Relaxed structures from a DFT study of gaseous Mg(allyl)2; name: bis(allyl)magnesium

They can include metastable forms and fragments. An ion may have rearranged or come apart. Learned potentials proposed many of the starting structures.

The neutral form of Mg(allyl)2 (6 C, 10 H and 1 Mg atoms, singlet), relaxed in ωB97X-D3(BJ):
17
pbc="F F F"
Mg 0.085 -0.131 -0.248
C -1.047 1.933 -0.508
C -1.892 0.851 -0.678
C -1.653 -0.268 -1.543
H -1.261 2.709 0.229
H -0.3 2.175 -1.28
H -2.696 0.736 0.065
H -2.421 -1.044 -1.603
H -1.158 -0.046 -2.502
C 0.617 -1.281 1.752
C 1.682 -0.533 1.284
C 2.205 -0.567 -0.051
H 0.226 -1.142 2.762
H 0.32 -2.204 1.228
H 2.007 0.305 1.919
H 2.213 -1.551 -0.547
H 3.072 0.059 -0.279

The cation of Mg(allyl)2 (6 C, 10 H and 1 Mg atoms, charge +1, doublet), relaxed in ωB97X-D3(BJ):
17
pbc="F F F"
Mg -0.017 0.227 -0.033
C -1.111 2.034 -0.497
C -1.958 0.934 -0.775
C -1.552 -0.207 -1.505
H -1.478 2.87 0.102
H -0.377 2.307 -1.277
H -2.888 0.855 -0.193
H -2.247 -1.034 -1.66
H -0.835 -0.04 -2.331
C 0.701 -1.483 1.785
C 1.716 -0.635 1.32
C 2.262 -0.71 0.029
H 0.304 -1.382 2.799
H 0.336 -2.32 1.174
H 2.092 0.145 1.997
H 1.983 -1.524 -0.655
H 3.068 -0.037 -0.281

The anion of Mg(allyl)2 (6 C, 10 H and 1 Mg atoms, charge -1, doublet), relaxed in ωB97X-D3(BJ):
17
pbc="F F F"
Mg 0.446 -0.839 -1.373
C -0.57 1.101 -1.464
C -1.695 0.85 -0.564
C -2.942 0.407 -0.866
H 0.133 1.861 -1.084
H -0.869 1.325 -2.501
H -1.471 0.961 0.509
H -3.669 0.176 -0.081
H -3.259 0.257 -1.906
C 0.828 -1.587 0.652
C 1.471 -0.419 1.253
C 2.794 -0.133 1.347
H -0.15 -1.827 1.102
H 1.471 -2.481 0.612
H 0.783 0.367 1.603
H 3.559 -0.848 1.019
H 3.141 0.827 1.744
